Relaxed structures from a DFT study of these cases:
- bis(cyclopentadienyl)ruthenium adsorbed on a full inhibitor layer of butylphosphonic acid (bound by BuPO3H2 + OH* → PC4H10O3* + H2O; 3.4 per nm²) on amorphous SiO2 with 4.1 OH per nm²
- the reaction [C4H9O3P]H* + RuCp2 → [C4H9O3P]Ru(C5H5)* + CpH (RuCp2 = bis(cyclopentadienyl)ruthenium) at a full inhibitor layer of butylphosphonic acid (bound by BuPO3H2 + OH* → PC4H10O3* + H2O; 3.4 per nm²) on amorphous SiO2 with 4.1 OH per nm²
- the reaction O-H* + RuCp2 → O-Ru(C5H5)* + CpH (RuCp2 = bis(cyclopentadienyl)ruthenium) at a full inhibitor layer of butylphosphonic acid (bound by BuPO3H2 + OH* → PC4H10O3* + H2O; 3.4 per nm²) on amorphous SiO2 with 4.1 OH per nm²
- bis(cyclopentadienyl)ruthenium adsorbed on a full inhibitor layer of butylphosphonic acid (bound by BuPO3H2 + OH* → PC4H10O3* + H2O; 3.4 per nm²), less one molecule per cell, on amorphous SiO2 with 4.1 OH per nm²
- the reaction [C4H9O3P]H* + RuCp2 → [C4H9O3P]Ru(C5H5)* + CpH (RuCp2 = bis(cyclopentadienyl)ruthenium) at a full inhibitor layer of butylphosphonic acid (bound by BuPO3H2 + OH* → PC4H10O3* + H2O; 3.4 per nm²), less one molecule per cell, on amorphous SiO2 with 4.1 OH per nm²
- the reaction O-H* + RuCp2 → O-Ru(C5H5)* + CpH (RuCp2 = bis(cyclopentadienyl)ruthenium) at a full inhibitor layer of butylphosphonic acid (bound by BuPO3H2 + OH* → PC4H10O3* + H2O; 3.4 per nm²), less one molecule per cell, on amorphous SiO2 with 4.1 OH per nm²

They can include metastable forms and reference structures, such as a clean host or a free molecule. Learned potentials proposed many of the starting structures, and made any amorphous part.

A slab (C30H67O70P5RuSi29), relaxed in r2SCAN+rVV10 with the first 34 atoms held:
202
Lattice="12.0481 0 0 -0.1842 12.0409 0 0 0 30" pbc="T T F"
H 6.495 8.504 6
H 1.397 2.37 6.221
H 5.891 4.253 6.189
H 11.44 11.547 6.236
O 0.269 11.591 6.618
O 0.771 2.226 6.933
O 8.161 3.645 7.092
H 10.633 4.226 7.212
Si 6.606 3.958 7.436
Si 6.571 8.685 7.449
Si 0.771 0.764 7.654
O 7.192 10.182 7.744
H 2.94 4.14 7.884
Si 9.444 3.98 8.027
O 5.941 2.668 8.148
O 7.549 7.546 8.092
O 5.076 8.57 8.086
O 2.237 0.405 8.21
O 6.488 5.182 8.481
O 9.145 0.083 8.704
O 11.695 0.874 8.784
O 9.067 5.368 8.81
O 3.884 10.753 8.875
O 9.703 2.679 8.951
Si 7.654 6.183 8.968
Si 7.948 10.878 9.001
Si 3.326 0.06 9.346
Si 10.2 1.178 9.301
Si 4.285 9.267 9.312
O 8.806 9.659 9.647
O 2.968 8.441 9.835
O 6.863 11.426 10.101
O 5.329 9.28 10.562
O 2.308 11.819 10.685
Si 2.996 4.302 9.329
O 3.002 5.897 9.465
O 4.471 1.164 9.662
Si 5.35 2.523 9.66
O 4.363 3.746 9.986
O 1.781 3.61 10.149
O 7.308 6.467 10.514
Si 2.851 7.026 10.578
O 6.511 2.659 10.797
O 10.308 1.089 10.902
Si 9.193 9.484 11.217
O 1.407 6.81 11.287
O 11.71 3.258 11.532
O 10.671 10.036 11.475
O 4.135 7.036 11.579
Si 1.275 3.317 11.663
O 9.016 7.972 11.743
Si 7.096 11.48 11.717
O 9.019 3.169 11.783
Si 10.433 2.352 11.924
Si 4.99 8.387 11.918
Si 7.578 2.453 11.997
Si 7.689 7.061 11.958
Si 1.997 0.31 12.122
O 7.886 0.878 12.062
O 8.178 10.368 12.102
O 1.977 1.943 12.205
O 0.299 11.872 12.298
O 6.425 7.935 12.528
O 1.644 4.582 12.641
Si 1.126 6.123 12.731
Si 11.431 10.644 12.761
O 5.877 11.263 12.77
O 4.001 9.246 12.872
O 8.068 5.873 12.973
O 0.316 9.409 13.234
O 11.629 6.176 13.266
O 2.711 11.604 13.254
O 10.732 1.798 13.39
O 7.02 2.829 13.49
H 5.566 4.396 13.54
O 5.296 5.297 13.786
O 1.868 7.157 13.759
Si 3.342 10.273 13.941
O 10.424 11.251 13.887
Si 1.101 8.499 14.313
Si 5.893 11.347 14.412
Si 10.26 0.701 14.474
Si 8.494 5.574 14.502
O 8.703 1.013 14.728
O 9.201 4.148 14.661
H 4.335 7.474 14.715
Si 7.365 1.908 14.829
Si 11.235 6.532 14.816
O 6.161 0.825 14.896
O 2.27 9.466 14.866
O 4.503 10.742 14.948
O 9.619 6.714 14.951
O 7.093 10.425 15.001
P 5.578 5.58 15.323
O -0.074 7.919 15.285
O 7.161 5.772 15.432
H 9.553 3.983 15.593
C 4.84 7.185 15.64
H 8.777 8.117 15.734
O 11.135 1.042 15.789
O 11.817 5.348 15.753
H 5.643 7.902 15.82
H 1.012 11.365 15.893
O 7.328 2.794 16.171
O 5.058 4.523 16.204
O 8.015 8.472 16.228
P 7.856 10.035 16.34
H 11.66 10.419 16.416
O 9.144 10.76 16.445
H 3.085 6.372 16.595
C 3.831 7.149 16.797
H 3.3 8.107 16.802
C 0.385 11.118 16.756
H 4.967 3.137 17.098
O 10.143 4.025 17.083
P 11.748 0.583 17.173
P 11.393 4.824 17.214
H 3.115 11.309 17.173
O 5.292 2.346 17.595
H 1.486 9.484 17.599
H 5.876 9.604 17.573
H 9.698 11.739 17.643
O 0.577 1.628 17.748
P 6.863 2.394 17.666
H 0.563 3.049 17.738
C 6.77 10.214 17.732
O 0.582 4.094 17.763
H 10.403 6.901 17.753
H 6.482 11.269 17.784
C 1.245 10.519 17.87
H 7.173 4.714 18.002
H 0.1 6.916 18.013
O 10.555 0.256 18.122
O 7.426 1.106 18.104
H 5.081 6.027 18.147
C 2.537 11.294 18.104
C 11.238 6.328 18.176
C 4.436 6.909 18.176
H 2.488 0.296 18.327
H 5.076 7.756 18.451
C 7.349 3.827 18.618
H 8.429 3.743 18.756
H 0.666 10.458 18.799
H 2.765 5.813 19.003
H 7.79 8.756 18.97
H 3.689 9.68 18.985
C 7.522 9.818 19.013
H 8.463 10.379 19.06
C 3.356 6.704 19.231
C 3.379 10.703 19.22
H 2.674 7.559 19.271
H 4.279 11.297 19.381
H 10.664 2.778 19.653
C 11.014 6.093 19.668
H 5.554 4.114 19.787
H 10.141 5.449 19.816
C 6.621 3.936 19.958
H 9.957 7.934 20.001
H 8.639 1.087 20.089
H 11.872 5.551 20.078
H 0.965 0.342 20.175
H 3.786 6.58 20.226
H 2.824 10.67 20.162
H 7.164 5.997 20.262
H 11.688 8.05 20.26
H 5.813 9.515 20.292
C 6.742 10.096 20.291
H 6.453 11.151 20.305
C 10.818 7.402 20.424
H 6.698 2.989 20.502
C 10.193 2.602 20.609
H 10.866 10.567 20.582
C 9.124 1.683 20.847
C 7.205 5.05 20.819
H 8.264 4.834 20.995
C 0.549 0.054 21.129
C 11.368 11.142 21.346
H 7.884 8.719 21.522
C 7.568 9.767 21.527
H 8.465 10.391 21.568
C 10.541 3.21 21.857
C 10.609 7.187 21.915
Ru 10.877 1.066 21.977
H 11.314 3.946 22.011
H 5.428 5.413 22.013
H 9.743 6.548 22.102
C 8.812 1.725 22.242
C 6.49 5.198 22.154
C 0.916 0.602 22.396
H 11.48 6.704 22.365
H 10.451 8.134 22.433
H 7.002 9.938 22.444
H 1.676 1.348 22.565
H 8.047 1.146 22.737
H 6.568 4.275 22.735
C 11.088 11.108 22.749
H 6.918 6.005 22.752
C 9.687 2.667 22.867
H 10.349 10.491 23.236
C -0.087 12.036 23.396
H 9.699 2.927 23.914
H 0.133 0.197 24.455

A slab (C30H67O70P5RuSi29), relaxed in r2SCAN+rVV10 with the first 34 atoms held:
202
Lattice="12.0481 0 0 -0.1842 12.0409 0 0 0 30" pbc="T T F"
H 6.495 8.504 6
H 1.397 2.37 6.221
H 5.891 4.253 6.189
H 11.44 11.547 6.236
O 0.269 11.591 6.618
O 0.771 2.226 6.933
O 8.161 3.645 7.092
H 10.633 4.226 7.212
Si 6.606 3.958 7.436
Si 6.571 8.685 7.449
Si 0.771 0.764 7.654
O 7.192 10.182 7.744
H 2.94 4.14 7.884
Si 9.444 3.98 8.027
O 5.941 2.668 8.148
O 7.549 7.546 8.092
O 5.076 8.57 8.086
O 2.237 0.405 8.21
O 6.488 5.182 8.481
O 9.145 0.083 8.704
O 11.695 0.874 8.784
O 9.067 5.368 8.81
O 3.884 10.753 8.875
O 9.703 2.679 8.951
Si 7.654 6.183 8.968
Si 7.948 10.878 9.001
Si 3.326 0.06 9.346
Si 10.2 1.178 9.301
Si 4.285 9.267 9.312
O 8.806 9.659 9.647
O 2.968 8.441 9.835
O 6.863 11.426 10.101
O 5.329 9.28 10.562
O 2.308 11.819 10.685
Si 2.997 4.302 9.329
O 3 5.896 9.467
O 4.471 1.164 9.662
Si 5.351 2.523 9.66
O 4.364 3.747 9.987
O 1.782 3.607 10.148
O 7.308 6.466 10.514
Si 2.851 7.027 10.58
O 6.512 2.658 10.797
O 10.309 1.088 10.902
Si 9.194 9.483 11.217
O 1.408 6.81 11.29
O 11.71 3.259 11.53
O 10.673 10.032 11.474
O 4.135 7.036 11.58
Si 1.274 3.316 11.662
O 9.017 7.971 11.742
Si 7.096 11.478 11.717
O 9.02 3.168 11.785
Si 10.435 2.352 11.923
Si 4.99 8.388 11.918
Si 7.578 2.452 11.997
Si 7.689 7.061 11.958
Si 1.997 0.308 12.123
O 7.886 0.876 12.062
O 8.18 10.367 12.101
O 1.974 1.941 12.205
O 0.301 11.866 12.299
O 6.425 7.935 12.527
O 1.646 4.581 12.639
Si 1.127 6.121 12.734
Si 11.432 10.638 12.761
O 5.878 11.261 12.771
O 4.003 9.246 12.875
O 8.069 5.875 12.974
O 0.313 9.402 13.238
O 11.632 6.173 13.273
O 2.712 11.603 13.253
O 10.739 1.796 13.388
O 7.02 2.826 13.49
H 5.559 4.399 13.542
O 5.296 5.301 13.79
O 1.872 7.155 13.761
Si 3.343 10.273 13.943
O 10.423 11.247 13.886
Si 1.102 8.495 14.316
Si 5.894 11.343 14.413
Si 10.267 0.698 14.472
Si 8.495 5.579 14.503
O 8.711 1.016 14.726
O 9.201 4.151 14.658
H 4.356 7.489 14.727
Si 7.371 1.906 14.828
Si 11.236 6.528 14.822
O 6.172 0.819 14.9
O 2.27 9.465 14.867
O 9.621 6.716 14.955
O 7.087 10.408 14.999
O 4.501 10.746 14.95
P 5.581 5.578 15.328
O -0.067 7.912 15.293
O 7.163 5.78 15.433
H 9.551 3.979 15.59
C 4.836 7.177 15.657
O 11.152 1.035 15.781
O 11.814 5.341 15.76
H 8.777 8.131 15.756
H 5.634 7.889 15.875
H 1.005 11.317 15.917
O 7.336 2.796 16.168
O 5.069 4.513 16.204
O 8.025 8.484 16.264
P 7.848 10.048 16.349
H 11.612 10.415 16.404
O 9.126 10.79 16.45
H 3.069 6.33 16.561
C 3.799 7.114 16.789
H 3.255 8.064 16.795
C 0.352 11.085 16.764
H 4.976 3.123 17.099
O 10.142 4.003 17.078
P 11.755 0.575 17.169
P 11.39 4.804 17.216
H 3.083 11.172 17.254
O 5.307 2.334 17.596
H 1.378 9.406 17.611
H 5.896 9.562 17.607
O 0.608 1.607 17.732
P 6.878 2.392 17.663
H 0.569 3.026 17.731
C 6.752 10.231 17.736
H 6.403 11.268 17.747
H 9.682 11.786 17.654
O 0.578 4.073 17.764
H 10.401 6.881 17.762
C 1.165 10.445 17.891
H 7.182 4.715 18.007
H 0.096 6.887 18.035
O 10.554 0.29 18.123
O 7.45 1.108 18.098
H 5.061 6.011 18.146
C 11.231 6.302 18.188
C 4.38 6.865 18.178
C 2.477 11.171 18.167
H 2.461 0.18 18.392
H 4.978 7.731 18.487
C 7.352 3.825 18.621
H 8.43 3.743 18.774
H 0.563 10.393 18.805
H 2.742 5.677 18.944
H 7.895 8.902 19.011
C 7.528 9.935 19.029
H 3.55 9.511 19.066
H 8.408 10.585 19.069
C 3.283 6.591 19.2
H 2.559 7.411 19.234
C 3.261 10.539 19.305
H 4.171 11.103 19.508
H 10.66 2.766 19.671
C 10.995 6.059 19.676
H 5.544 4.121 19.766
H 10.108 5.432 19.814
C 6.606 3.926 19.952
H 9.984 7.925 20.011
H 8.613 1.098 20.083
H 11.84 5.496 20.086
H 0.927 0.307 20.189
H 3.692 6.473 20.205
H 2.67 10.511 20.224
H 7.182 5.972 20.295
H 11.712 7.991 20.296
H 5.841 9.501 20.298
C 6.713 10.162 20.295
H 6.332 11.188 20.287
C 10.823 7.366 20.442
H 6.66 2.971 20.483
C 10.183 2.588 20.624
H 10.804 10.552 20.566
C 9.102 1.681 20.849
C 7.191 5.018 20.839
H 8.241 4.777 21.037
C 0.5 0.016 21.138
C 11.308 11.113 21.339
C 7.554 9.932 21.543
H 7.972 8.921 21.555
H 8.386 10.641 21.584
C 10.53 3.184 21.877
C 10.586 7.143 21.928
Ru 10.839 1.038 21.986
H 11.312 3.912 22.039
H 5.395 5.409 21.994
H 9.698 6.529 22.095
C 8.781 1.718 22.242
C 6.447 5.162 22.158
C 0.867 0.545 22.414
H 11.435 6.63 22.386
H 10.45 8.09 22.452
H 6.963 10.057 22.452
H 1.638 1.279 22.595
H 8.005 1.147 22.729
H 6.484 4.227 22.723
C 11.02 11.066 22.74
H 6.881 5.946 22.782
C 9.663 2.646 22.879
H 10.271 10.452 23.215
C -0.149 11.977 23.403
H 9.671 2.899 23.928
H 0.068 0.124 24.465

A slab (C30H67O70P5RuSi29), relaxed in r2SCAN+rVV10 with the first 34 atoms held:
202
Lattice="12.0481 0 0 -0.1842 12.0409 0 0 0 30" pbc="T T F"
H 6.495 8.504 6
H 1.397 2.37 6.221
H 5.891 4.253 6.189
H 11.44 11.547 6.236
O 0.269 11.591 6.618
O 0.771 2.226 6.933
O 8.161 3.645 7.092
H 10.633 4.226 7.212
Si 6.606 3.958 7.436
Si 6.571 8.685 7.449
Si 0.771 0.764 7.654
O 7.192 10.182 7.744
H 2.94 4.14 7.884
Si 9.444 3.98 8.027
O 5.941 2.668 8.148
O 7.549 7.546 8.092
O 5.076 8.57 8.086
O 2.237 0.405 8.21
O 6.488 5.182 8.481
O 9.145 0.083 8.704
O 11.695 0.874 8.784
O 9.067 5.368 8.81
O 3.884 10.753 8.875
O 9.703 2.679 8.951
Si 7.654 6.183 8.968
Si 7.948 10.878 9.001
Si 3.326 0.06 9.346
Si 10.2 1.178 9.301
Si 4.285 9.267 9.312
O 8.806 9.659 9.647
O 2.968 8.441 9.835
O 6.863 11.426 10.101
O 5.329 9.28 10.562
O 2.308 11.819 10.685
Si 2.997 4.304 9.331
O 3.012 5.899 9.47
O 4.474 1.162 9.662
Si 5.352 2.522 9.66
O 4.362 3.743 9.987
O 1.78 3.623 10.157
O 7.309 6.464 10.516
Si 2.852 7.028 10.582
O 6.518 2.66 10.795
O 10.314 1.081 10.901
Si 9.188 9.48 11.218
O 1.408 6.815 11.287
O 11.71 3.249 11.548
O 10.67 10.024 11.462
O 4.129 7.041 11.593
Si 1.273 3.325 11.672
O 9.008 7.97 11.746
Si 7.095 11.481 11.712
O 9.037 3.158 11.794
Si 10.446 2.329 11.94
Si 4.982 8.395 11.923
O 7.902 0.873 12.046
Si 7.593 2.445 11.984
Si 7.68 7.063 11.962
Si 1.995 0.316 12.119
O 8.171 10.364 12.101
O 1.976 1.948 12.205
O 0.299 11.866 12.281
O 6.414 7.933 12.531
O 1.625 4.593 12.651
Si 1.115 6.138 12.733
Si 11.451 10.62 12.739
O 5.86 11.301 12.751
O 3.999 9.258 12.881
O 8.045 5.885 12.994
O 11.612 6.228 13.245
O 0.353 9.39 13.186
O 2.709 11.618 13.252
O 10.755 1.752 13.4
O 7.043 2.8 13.491
H 5.746 4.15 13.722
O 1.869 7.158 13.77
Si 3.335 10.29 13.945
O 10.456 11.196 13.889
O 5.321 4.996 13.958
Si 1.107 8.508 14.309
Si 5.896 11.346 14.394
Si 10.287 0.638 14.476
Si 8.514 5.581 14.508
O 9.265 4.169 14.599
H 4.301 7.186 14.636
O 8.725 0.949 14.69
Si 7.417 1.869 14.812
Si 11.228 6.566 14.802
O 6.195 0.814 14.93
O 2.254 9.496 14.874
O 7.099 10.391 14.914
O 4.499 10.768 14.944
O 9.615 6.734 14.974
O -0.081 7.952 15.277
P 5.63 5.439 15.448
H 9.638 3.969 15.511
O 7.208 5.721 15.482
C 4.816 7.031 15.587
O 11.852 5.367 15.692
H 5.589 7.798 15.679
O 11.13 0.955 15.812
H 8.658 8.114 15.911
O 7.477 2.793 16.136
O 7.873 8.493 16.345
P 7.787 10.075 16.328
O 5.215 4.465 16.475
O 9.085 10.751 16.465
H 0.922 11.012 16.545
H 3.071 6.309 16.641
H 3.275 8.057 16.642
C 3.814 7.109 16.743
H 11.3 10.422 16.689
O 10.267 3.935 17.009
P 11.515 4.743 17.133
C 0.037 10.993 17.19
P 11.677 0.64 17.259
H 5.223 2.944 17.334
H 5.639 9.808 17.253
H 6.242 11.46 17.418
C 6.514 10.407 17.532
O 0.748 1.573 17.582
H 0.71 2.913 17.572
O 0.731 4 17.566
P 7.224 2.386 17.666
O 5.67 2.166 17.751
H 10.511 6.774 17.811
H 9.543 0.849 18.041
O 7.958 1.15 18.028
H 0.216 6.817 17.953
H 7.338 4.707 18.069
C 4.434 7.05 18.134
C 11.38 6.205 18.167
H 5.25 7.779 18.201
O 10.517 0.761 18.277
H 4.877 6.065 18.3
H 0.523 9.288 18.384
C 0.374 10.362 18.545
C 7.643 3.823 18.633
H 2.491 10.743 18.61
H 8.733 3.834 18.7
H 2.926 8.316 19.024
C 6.92 10.147 18.981
H 2.563 4.075 19.067
H 7.173 9.088 19.115
H 2.604 6.587 19.201
C 3.394 7.345 19.204
H 11.551 10.448 19.205
H 7.816 10.729 19.212
C 1.606 10.951 19.226
H 3.322 1.515 19.274
H 1.518 12.038 19.264
H 7.988 6.403 19.545
C 11.268 5.96 19.67
H 4.883 9.991 19.656
H 5.572 11.6 19.799
H 5.905 3.934 19.915
H 10.4 5.327 19.881
C 5.794 10.535 19.935
C 2.969 3.612 19.953
C 6.983 3.775 20.017
H 0.101 5.408 20.016
C 3.359 2.244 20.068
H 11.249 2.98 20.055
H 10.255 7.816 20.055
H 3.832 7.366 20.205
H -0.051 7.911 20.186
H 6.401 6.507 20.305
C 11.136 7.279 20.425
H 12.03 0.482 20.543
H 7.106 2.778 20.452
C 7.448 6.245 20.483
C 1.809 10.418 20.638
H 1.962 9.337 20.653
C 11.66 2.631 20.99
C 7.572 4.808 20.975
H 2.672 10.887 21.115
C 0.037 1.295 21.247
C 3.2 4.243 21.216
H 8.626 4.566 21.156
H 7.85 6.95 21.213
H 0.935 10.631 21.26
C 3.833 2.027 21.398
C 6.138 10.249 21.389
Ru 1.743 2.644 21.483
H 3.007 5.278 21.455
H 6.335 9.185 21.541
H 7.03 10.8 21.696
H 4.213 1.097 21.794
H 7.066 4.711 21.94
C 11.039 7.108 21.933
C 3.734 3.263 22.11
H 5.323 10.534 22.057
C 11.865 3.394 22.18
H 10.203 6.458 22.205
H 11.631 4.437 22.316
H -0.095 6.663 22.336
H 10.892 8.067 22.431
C 0.512 1.229 22.593
H 0.9 0.352 23.088
H 4.019 3.429 23.137
C 0.373 2.528 23.172
H 0.635 2.804 24.181

A slab (C20H57O70P5Si29), relaxed in r2SCAN+rVV10 with the first 34 atoms held:
181
Lattice="12.0481 0 0 -0.1842 12.0409 0 0 0 30" pbc="T T F"
H 6.495 8.504 6
H 1.397 2.37 6.221
H 5.891 4.253 6.189
H 11.44 11.547 6.236
O 0.269 11.591 6.618
O 0.771 2.226 6.933
O 8.161 3.645 7.092
H 10.633 4.226 7.212
Si 6.606 3.958 7.436
Si 6.571 8.685 7.449
Si 0.771 0.764 7.654
O 7.192 10.182 7.744
H 2.94 4.14 7.884
Si 9.444 3.98 8.027
O 5.941 2.668 8.148
O 7.549 7.546 8.092
O 5.076 8.57 8.086
O 2.237 0.405 8.21
O 6.488 5.182 8.481
O 9.145 0.083 8.704
O 11.695 0.874 8.784
O 9.067 5.368 8.81
O 3.884 10.753 8.875
O 9.703 2.679 8.951
Si 7.654 6.183 8.968
Si 7.948 10.878 9.001
Si 3.326 0.06 9.346
Si 10.2 1.178 9.301
Si 4.285 9.267 9.312
O 8.806 9.659 9.647
O 2.968 8.441 9.835
O 6.863 11.426 10.101
O 5.329 9.28 10.562
O 2.308 11.819 10.685
Si 2.996 4.303 9.332
O 3.007 5.898 9.473
O 4.474 1.162 9.662
Si 5.352 2.522 9.66
O 4.362 3.743 9.987
O 1.779 3.621 10.159
O 7.309 6.465 10.517
Si 2.851 7.029 10.585
O 6.519 2.661 10.794
O 10.316 1.081 10.901
Si 9.192 9.481 11.216
O 1.409 6.819 11.296
O 10.676 10.022 11.455
O 11.713 3.246 11.556
O 4.13 7.041 11.594
Si 1.276 3.324 11.675
O 9.011 7.971 11.745
Si 7.097 11.48 11.712
O 9.039 3.156 11.795
Si 10.448 2.325 11.944
Si 4.983 8.396 11.924
O 7.902 0.873 12.048
Si 7.595 2.446 11.983
Si 7.682 7.066 11.961
Si 1.997 0.316 12.12
O 8.176 10.366 12.1
O 1.981 1.947 12.207
O 0.302 11.865 12.285
O 6.416 7.936 12.53
O 1.63 4.593 12.653
Si 1.121 6.137 12.741
Si 11.454 10.617 12.735
O 5.863 11.298 12.751
O 4 9.257 12.883
O 8.05 5.889 12.993
O 0.357 9.386 13.182
O 11.62 6.22 13.262
O 2.715 11.619 13.251
O 10.754 1.744 13.403
O 7.044 2.802 13.49
H 5.74 4.173 13.715
O 1.874 7.159 13.777
Si 3.338 10.291 13.946
O 10.451 11.187 13.88
O 5.323 5.022 13.953
Si 1.109 8.511 14.31
Si 5.898 11.346 14.393
Si 10.288 0.627 14.477
Si 8.521 5.586 14.507
O 9.268 4.173 14.596
H 4.302 7.211 14.649
O 8.727 0.95 14.696
Si 7.419 1.869 14.809
Si 11.235 6.57 14.816
O 6.197 0.815 14.928
O 2.255 9.5 14.875
O 7.102 10.393 14.914
O 4.503 10.765 14.945
O 9.62 6.738 14.979
O -0.078 7.96 15.281
P 5.635 5.457 15.444
H 9.644 3.971 15.511
O 7.213 5.732 15.48
C 4.818 7.048 15.598
O 11.858 5.385 15.725
H 5.588 7.817 15.699
O 11.141 0.927 15.809
H 8.672 8.12 15.901
O 7.475 2.796 16.13
O 7.892 8.5 16.342
P 7.8 10.081 16.323
O 5.219 4.478 16.466
O 9.095 10.765 16.452
H 0.924 10.982 16.626
H 3.092 6.285 16.652
H 3.251 8.039 16.658
C 3.813 7.104 16.755
H 11.297 10.408 16.773
O 10.259 3.924 16.989
P 11.5 4.736 17.15
P 11.679 0.646 17.266
H 5.236 2.974 17.305
H 5.662 9.811 17.272
C 0.03 10.995 17.26
H 6.265 11.464 17.435
C 6.539 10.41 17.54
O 0.756 1.58 17.564
H 0.706 2.915 17.575
O 0.712 4.003 17.603
P 7.223 2.41 17.663
O 5.668 2.206 17.757
H 10.461 6.742 17.887
H 9.547 0.883 18.04
O 7.952 1.178 18.047
H 7.411 4.74 18.004
H 0.168 6.795 18.042
C 4.438 7.051 18.144
C 11.335 6.168 18.221
H 5.175 7.856 18.244
O 10.519 0.8 18.279
H 4.982 6.111 18.261
H 0.478 9.338 18.537
C 7.651 3.862 18.607
C 0.347 10.422 18.646
H 8.737 3.833 18.726
H 2.466 10.784 18.689
C 6.974 10.142 18.98
H 2.81 8.103 19.112
H 7.255 9.089 19.097
H 2.673 6.339 19.173
C 3.377 7.175 19.229
H 7.861 10.743 19.201
H 1.698 0.061 19.326
H 11.525 10.556 19.297
C 1.589 11.012 19.308
H 8.051 6.453 19.473
C 11.223 5.833 19.706
H 4.959 9.919 19.704
H 5.868 4.111 19.798
H 5.598 11.549 19.829
H 10.33 5.225 19.882
C 6.928 3.888 19.959
H 0.031 5.219 20.001
C 5.859 10.493 19.959
H 6.468 6.662 20.219
H 3.815 7.179 20.229
H 10.325 7.714 20.245
H 6.968 2.897 20.421
C 7.496 6.341 20.409
H 0.022 7.684 20.385
C 11.167 7.091 20.567
H 1.883 9.397 20.739
C 1.794 10.486 20.722
C 7.533 4.907 20.923
H 8.567 4.617 21.138
H 7.933 7.031 21.133
H 2.699 10.899 21.172
C 6.248 10.221 21.405
H 0.951 10.756 21.362
H 6.476 9.163 21.556
H 7.134 10.795 21.686
H 6.995 4.849 21.874
C 11.048 6.779 22.051
H 5.444 10.489 22.092
H 10.142 6.205 22.261
H 11.9 6.188 22.395
H 11.011 7.691 22.649
